Relaxed structures: Fm-3m NaCl(110) on I4mm Pb2ZrTiO6(110) [perovskite (100)]

3 cells of NaCl(110) on 2 of Pb2ZrTiO6(110), with [001] along [1-11]; the film is strained by +4.3% and −2.4% in the plane and +0.2% along its normal. The learned potential PET-MAD placed the film on the substrate, for up to three pairs of terminations. DFT then relaxed up to 6 Å on each side of the interface, with the rest of the substrate held and the rest of the film rigid, and the same atoms of each slab alone.

The interface (30 Cl, 30 Na, 60 O, 20 Pb, 10 Ti and 10 Zr atoms), relaxed in r2SCAN+rVV10:
160
Lattice="5.7721 0 0 -0.3536 11.5387 0 0 0 51.2" pbc="T T F"
Pb 1.295 1.424 6.536
O 4.802 1.561 6.507
Pb 1.118 7.194 6.536
O 4.625 7.33 6.507
O 1.714 3.699 6.636
Pb 4.099 3.858 6.606
O 1.538 9.468 6.636
Pb 3.922 9.628 6.606
O -0.028 5.157 8.397
O 2.815 5.531 8.425
O -0.205 10.926 8.397
O 2.638 11.301 8.425
Zr 4.496 1.129 8.501
Ti 1.473 4.09 8.458
Zr 4.319 6.898 8.501
Ti 1.296 9.859 8.458
O 0.628 2.261 8.601
O 3.434 2.858 8.556
O 0.451 8.031 8.601
O 3.257 8.627 8.556
O 1.745 3.916 10.469
O 1.569 9.685 10.469
O 4.719 1.111 10.59
Pb 1.432 1.33 10.615
Pb 4.185 4.093 10.562
O 4.542 6.881 10.59
Pb 1.255 7.1 10.615
Pb 4.008 9.862 10.562
Ti 4.495 1.239 12.547
O 0.276 2.449 12.547
O 3.178 2.515 12.547
Zr 1.508 4.136 12.547
O 3.156 5.418 12.547
O 0.105 5.496 12.547
Ti 4.318 7.008 12.547
O 0.1 8.218 12.547
O 3.002 8.285 12.547
Zr 1.331 9.905 12.547
O 2.979 11.188 12.547
O -0.072 11.265 12.547
O 4.691 1.049 14.498
O 4.514 6.818 14.498
Pb 1.448 1.395 14.557
O 1.716 3.934 14.616
Pb 4.246 4.279 14.557
Pb 1.271 7.164 14.557
O 1.539 9.703 14.616
Pb 4.069 10.049 14.557
Zr 4.482 1.251 16.566
O 0.358 2.534 16.566
O 3.08 2.611 16.566
Ti 1.52 4.124 16.566
O 3.074 5.334 16.566
O 0.204 5.4 16.566
Zr 4.305 7.021 16.566
O 0.182 8.303 16.566
O 2.903 8.38 16.566
Ti 1.343 9.893 16.566
O 2.897 11.103 16.566
O 0.027 11.169 16.566
O 1.716 3.934 18.516
O 1.539 9.703 18.516
O 4.691 1.049 18.634
Pb 1.448 1.395 18.575
Pb 4.246 4.279 18.575
O 4.514 6.818 18.634
Pb 1.271 7.164 18.575
Pb 4.069 10.049 18.575
O 3.127 2.477 20.471
Zr 1.565 4.138 20.533
O 3.179 5.42 20.467
O 2.945 11.197 20.461
Ti 4.413 1.186 20.578
Ti 4.301 7.057 20.591
O 0.051 8.245 20.585
O 2.98 8.297 20.552
Zr 1.332 9.867 20.598
O 0.214 2.503 20.703
O 0.118 5.47 20.723
O -0.029 11.312 20.69
Pb 4.557 4.267 22.433
Pb 1.384 1.243 22.468
O 4.374 1.089 22.573
O 1.969 3.949 22.577
O 4.285 6.821 22.57
O 1.611 9.872 22.713
Pb 1.458 7.073 22.904
Pb 4.063 9.825 22.983
O 0.24 5.396 24.217
O 0.21 2.676 24.263
Ti 1.627 4.015 24.319
O 0.15 8.367 24.403
O -0.112 11.247 24.395
Zr 4.425 1.341 24.544
Ti 1.202 10.021 24.531
Zr 4.4 6.846 24.595
O 2.887 5.429 24.799
O 3.042 8.344 24.759
O 2.898 2.604 24.862
O 2.737 11.152 24.93
Na 3.35 9.74 26.761
Na 2.181 1.673 26.877
Na 2.16 6.135 26.922
Cl 5.2 1.766 27.093
Cl 5.14 6.169 27.083
Cl 0.365 9.803 27.07
Cl 2.364 3.963 28.708
Na 5.249 3.959 28.814
Cl 2.871 0.109 29.029
Na -0.182 7.923 29.036
Cl 2.676 7.875 28.958
Na 0 0.07 29.073
Na 2.571 5.879 30.846
Na 2.679 2.089 30.869
Cl 5.571 2.094 30.904
Cl 5.458 5.88 30.878
Na 2.516 9.75 30.939
Cl 5.399 9.747 30.987
Cl 2.763 0.138 32.888
Na 5.649 0.138 32.888
Cl 2.645 3.984 32.888
Na 5.531 3.984 32.888
Cl 2.527 7.83 32.888
Na 5.413 7.83 32.888
Na 2.704 2.061 34.856
Cl 5.59 2.061 34.856
Na 2.586 5.907 34.856
Cl 5.472 5.907 34.856
Na 2.468 9.753 34.856
Cl 5.354 9.753 34.856
Cl 2.763 0.138 36.823
Na 5.649 0.138 36.823
Cl 2.645 3.984 36.823
Na 5.531 3.984 36.823
Cl 2.527 7.83 36.823
Na 5.413 7.83 36.823
Na 2.704 2.061 38.791
Cl 5.59 2.061 38.791
Na 2.586 5.907 38.791
Cl 5.472 5.907 38.791
Na 2.468 9.753 38.791
Cl 5.354 9.753 38.791
Na 5.644 0.139 40.729
Na 5.526 3.985 40.729
Na 5.408 7.831 40.729
Cl 2.764 0.136 40.775
Cl 2.646 3.983 40.775
Cl 2.528 7.829 40.775
Cl 5.59 2.062 42.711
Cl 5.472 5.909 42.711
Cl 5.354 9.755 42.711
Na 2.712 2.063 42.795
Na 2.595 5.909 42.795
Na 2.477 9.755 42.795
Na 5.652 0.137 44.531
Na 5.534 3.983 44.531
Na 5.417 7.829 44.531
Cl 2.767 0.138 44.712
Cl 2.649 3.984 44.712
Cl 2.531 7.83 44.712

The strained slab of Fm-3m NaCl(110) alone (30 Cl and 30 Na atoms), relaxed in r2SCAN+rVV10:
60
Lattice="5.7721 0 0 -0.3536 11.5387 0 0 0 32" pbc="T T F"
Cl 5.619 2.069 7.125
Cl 5.489 5.914 7.129
Cl 5.383 9.761 7.13
Na 2.725 2.066 7.305
Na 2.581 5.912 7.308
Na 2.485 9.762 7.309
Na 5.683 0.149 9.041
Na 5.551 3.989 9.037
Na 5.429 7.838 9.045
Cl 2.787 0.148 9.132
Cl 2.666 3.991 9.13
Cl 2.546 7.839 9.132
Na 2.726 2.071 11.113
Cl 5.612 2.066 11.07
Na 2.616 5.916 11.112
Cl 5.495 5.912 11.07
Na 2.489 9.764 11.111
Cl 5.374 9.761 11.069
Cl 2.785 0.145 13.051
Na 5.672 0.145 13.051
Cl 2.668 3.992 13.051
Na 5.554 3.992 13.051
Cl 2.55 7.838 13.051
Na 5.436 7.838 13.051
Na 2.727 2.068 15.018
Cl 5.613 2.068 15.018
Na 2.609 5.915 15.018
Cl 5.495 5.915 15.018
Na 2.491 9.761 15.018
Cl 5.377 9.761 15.018
Cl 2.785 0.145 16.986
Na 5.672 0.145 16.986
Cl 2.668 3.992 16.986
Na 5.554 3.992 16.986
Cl 2.55 7.838 16.986
Na 5.436 7.838 16.986
Na 2.727 2.068 18.953
Cl 5.613 2.068 18.953
Na 2.609 5.915 18.953
Cl 5.495 5.915 18.953
Na 2.491 9.761 18.953
Cl 5.377 9.761 18.953
Cl 2.786 0.144 20.937
Na 5.667 0.146 20.892
Cl 2.668 3.99 20.937
Na 5.549 3.993 20.892
Cl 2.551 7.837 20.937
Na 5.431 7.839 20.892
Cl 5.613 2.07 22.873
Cl 5.495 5.916 22.873
Cl 5.377 9.762 22.873
Na 2.735 2.071 22.958
Na 2.617 5.917 22.958
Na 2.5 9.763 22.958
Na 5.675 0.144 24.693
Na 5.557 3.991 24.693
Na 5.439 7.837 24.693
Cl 2.789 0.145 24.875
Cl 2.672 3.992 24.875
Cl 2.554 7.838 24.875

The interface (30 Cl, 30 Na, 60 O, 20 Pb, 10 Ti and 10 Zr atoms), relaxed in r2SCAN+rVV10:
160
Lattice="5.7721 0 0 -0.3536 11.5387 0 0 0 51.84" pbc="T T F"
O 0.216 2.483 6.737
O 3.113 5.479 6.745
O 0.039 8.253 6.737
O 2.937 11.248 6.745
O 3.178 2.519 6.824
Zr 1.514 4.131 6.821
O 0.097 5.491 6.802
O 3.001 8.288 6.824
Zr 1.337 9.9 6.821
O -0.08 11.26 6.802
Ti 4.5 1.241 6.921
Ti 4.323 7.011 6.921
Pb 1.519 1.359 8.614
Pb 4.305 4.229 8.589
Pb 1.342 7.129 8.614
Pb 4.128 9.998 8.589
O 4.66 1.079 8.716
O 4.483 6.848 8.716
O 1.671 3.965 8.768
O 1.494 9.734 8.768
O 3.076 2.59 10.749
O 2.899 8.36 10.749
Zr 4.483 1.246 10.797
O 0.354 2.541 10.786
Ti 1.515 4.126 10.789
O 3.079 5.32 10.782
O 0.221 5.396 10.772
Zr 4.306 7.015 10.797
O 0.177 8.31 10.786
Ti 1.338 9.896 10.789
O 2.903 11.089 10.782
O 0.044 11.165 10.772
O 1.716 3.934 12.714
O 1.539 9.703 12.714
O 4.691 1.049 12.831
Pb 1.448 1.395 12.773
Pb 4.246 4.279 12.773
O 4.514 6.818 12.831
Pb 1.271 7.164 12.773
Pb 4.069 10.049 12.773
Ti 4.495 1.239 14.782
O 0.276 2.449 14.782
O 3.178 2.515 14.782
Zr 1.508 4.136 14.782
O 3.156 5.418 14.782
O 0.105 5.496 14.782
Ti 4.318 7.008 14.782
O 0.1 8.218 14.782
O 3.002 8.285 14.782
Zr 1.331 9.905 14.782
O 2.979 11.188 14.782
O -0.072 11.265 14.782
O 4.691 1.049 16.732
O 4.514 6.818 16.732
Pb 1.448 1.395 16.791
O 1.716 3.934 16.85
Pb 4.246 4.279 16.791
Pb 1.271 7.164 16.791
O 1.539 9.703 16.85
Pb 4.069 10.049 16.791
Zr 4.482 1.251 18.8
O 0.358 2.534 18.8
O 3.08 2.611 18.8
Ti 1.52 4.124 18.8
O 3.074 5.334 18.8
O 0.204 5.4 18.8
Zr 4.305 7.021 18.8
O 0.182 8.303 18.8
O 2.903 8.38 18.8
Ti 1.343 9.893 18.8
O 2.897 11.103 18.8
O 0.027 11.169 18.8
Pb 4.213 4.202 20.711
Pb 4.029 9.986 20.714
Pb 1.398 1.351 20.815
O 1.711 3.949 20.758
Pb 1.233 7.106 20.796
O 1.536 9.711 20.753
O 4.753 1.093 20.862
O 4.585 6.852 20.856
O 3.328 5.277 22.648
O 3.116 11.07 22.654
Ti 4.395 1.227 22.826
O 3.03 2.416 22.817
Ti 4.224 6.986 22.81
O 2.849 8.167 22.799
O 0.155 2.579 22.941
Zr 1.568 4.097 22.902
O 0.371 5.699 22.867
O -0.04 8.347 22.945
Zr 1.376 9.852 22.891
O 0.153 11.434 22.871
O 4.583 0.912 24.681
Pb 1.086 1.194 24.709
Pb 4.248 4.334 24.741
O 4.417 6.66 24.658
Pb 0.903 6.968 24.713
Pb 4.076 10.073 24.688
O 1.964 4.33 24.92
O 1.794 9.953 24.906
Na 1.886 9.182 27.224
Na 2.027 4.974 27.283
Na 3.002 1.345 27.494
Cl 5.046 5.133 27.494
Cl 4.906 9.053 27.453
Cl 5.715 1.37 27.59
Cl 2.114 7.092 29.171
Na 4.996 7.11 29.318
Cl 2.23 10.938 29.31
Cl 2.486 3.254 29.351
Na 5.367 3.275 29.444
Na 5.121 10.928 29.396
Na 2.462 1.322 31.334
Na 2.322 5.213 31.291
Cl 5.21 5.204 31.338
Na 2.197 8.989 31.276
Cl 5.084 9.007 31.328
Cl 5.351 1.324 31.355
Cl 2.385 3.254 33.295
Na 5.272 3.254 33.295
Cl 2.268 7.1 33.295
Na 5.154 7.1 33.295
Cl 2.15 10.946 33.295
Na 5.036 10.946 33.295
Na 2.444 1.331 35.263
Cl 5.33 1.331 35.263
Na 2.326 5.177 35.263
Cl 5.213 5.177 35.263
Na 2.209 9.023 35.263
Cl 5.095 9.023 35.263
Cl 2.385 3.254 37.23
Na 5.272 3.254 37.23
Cl 2.268 7.1 37.23
Na 5.154 7.1 37.23
Cl 2.15 10.946 37.23
Na 5.036 10.946 37.23
Na 2.444 1.331 39.198
Cl 5.33 1.331 39.198
Na 2.326 5.177 39.198
Cl 5.213 5.177 39.198
Na 2.209 9.023 39.198
Cl 5.095 9.023 39.198
Na 5.267 3.255 41.136
Na 5.149 7.101 41.136
Na 5.031 10.947 41.136
Cl 2.386 3.253 41.181
Cl 2.268 7.099 41.181
Cl 2.151 10.945 41.181
Cl 5.331 1.332 43.118
Cl 5.213 5.179 43.118
Cl 5.095 9.025 43.118
Na 2.453 1.333 43.202
Na 2.335 5.179 43.202
Na 2.217 9.025 43.202
Na 5.275 3.253 44.938
Na 5.157 7.099 44.938
Na 5.039 10.946 44.938
Cl 2.389 3.254 45.119
Cl 2.272 7.1 45.119
Cl 2.154 10.946 45.119
